Relaxed structures: I-42m Cu2CdSiTe4(001) on Cmcm SnSe(010)

1 cell of Cu2CdSiTe4(001) on 2 of SnSe(010), with [100] along [101]; the film is strained by −1.7% and −2.3% in the plane and +2.6% along its normal. The learned potential PET-MAD placed the film on the substrate, for up to three pairs of terminations. DFT then relaxed up to 6 Å on each side of the interface, with the rest of the substrate held and the rest of the film rigid, and the same atoms of each slab alone.

The interface (4 Cd, 8 Cu, 16 Se, 4 Si, 16 Sn and 16 Te atoms), relaxed in r2SCAN+rVV10:
64
Lattice="4.2284 4.2553 0 -4.2284 4.2553 0 0 0 60.48" pbc="T T F"
Sn -3.308 4.089 7.595
Sn 0.921 4.089 7.595
Se -1.036 2.057 7.841
Se -1.036 6.312 7.841
Se -3.156 4.179 10.295
Se 1.073 4.179 10.295
Sn -1.209 1.939 10.543
Sn -1.209 6.195 10.543
Sn 1.057 2.128 13.532
Sn 1.057 6.383 13.532
Se -1.057 4.255 13.778
Se 3.171 4.255 13.778
Se 1.057 2.128 16.237
Se 1.057 6.383 16.237
Sn -1.057 4.255 16.484
Sn 3.171 4.255 16.484
Sn -3.171 4.255 19.4
Sn 1.057 4.255 19.4
Se -1.057 2.128 19.646
Se -1.057 6.383 19.646
Se -3.171 4.255 22.106
Se 1.057 4.255 22.106
Sn -1.057 2.128 22.352
Sn -1.057 6.383 22.352
Sn 1.037 2.31 25.26
Sn 0.938 6.638 25.331
Se 3.034 4.252 25.558
Se -1.329 4.375 25.607
Se 0.797 2.257 27.959
Se 0.942 6.36 28.058
Sn -0.972 4.377 28.283
Sn 3.108 4.48 28.293
Cu -1.687 4.376 30.798
Te -1.606 2.014 31.469
Te 2.199 2.458 31.455
Cd 0.28 6.446 33.039
Si 0.308 2.196 33.135
Te 0.299 4.178 34.718
Te -3.907 4.469 34.714
Cu -1.806 4.327 36.12
Cu 2.423 4.33 36.122
Te -1.962 2.202 37.515
Te -1.63 6.453 37.511
Cd 0.32 2.195 39.145
Si 0.317 6.453 39.141
Te -3.92 4.156 40.76
Te 0.31 4.492 40.758
Cu -1.805 4.33 42.171
Cu 2.423 4.326 42.17
Te -1.63 2.198 43.561
Te -1.962 6.457 43.565
Si 0.317 2.198 45.191
Cd 0.32 6.451 45.195
Te 0.309 4.156 46.81
Te -3.918 4.492 46.808
Cu -1.806 4.327 48.219
Cu 2.423 4.33 48.221
Te -1.938 2.187 49.61
Te -1.659 6.47 49.607
Si 0.314 6.451 51.201
Cd 0.317 2.201 51.333
Te -3.631 4.082 52.869
Cu 2.432 4.324 52.892
Te 0.039 4.57 52.875

The strained slab of I-42m Cu2CdSiTe4(001) alone (4 Cd, 8 Cu, 4 Si and 16 Te atoms), relaxed in r2SCAN+rVV10:
32
Lattice="4.2284 4.2553 0 -4.2284 4.2553 0 0 0 34.56" pbc="T T F"
Cu -1.803 4.314 6.523
Te -1.577 1.923 6.558
Te 2.207 2.45 6.556
Si 0.316 2.186 8.24
Cd 0.314 6.44 8.15
Te 0.298 4.164 9.836
Te -3.901 4.462 9.836
Cu -1.803 4.31 11.239
Cu 2.426 4.313 11.241
Te -1.959 2.186 12.634
Te -1.627 6.437 12.63
Cd 0.323 2.179 14.264
Si 0.32 6.437 14.26
Te -3.917 4.139 15.879
Te 0.313 4.475 15.877
Cu -1.802 4.313 17.29
Cu 2.426 4.31 17.288
Te -1.627 2.182 18.68
Te -1.959 6.441 18.684
Si 0.32 2.182 20.31
Cd 0.323 6.434 20.314
Te 0.312 4.139 21.929
Te -3.915 4.475 21.927
Cu -1.803 4.31 23.338
Cu 2.426 4.313 23.34
Te -1.935 2.17 24.729
Te -1.655 6.454 24.726
Si 0.317 6.435 26.32
Cd 0.32 2.184 26.451
Te -3.628 4.066 27.988
Cu 2.435 4.307 28.011
Te 0.042 4.553 27.994
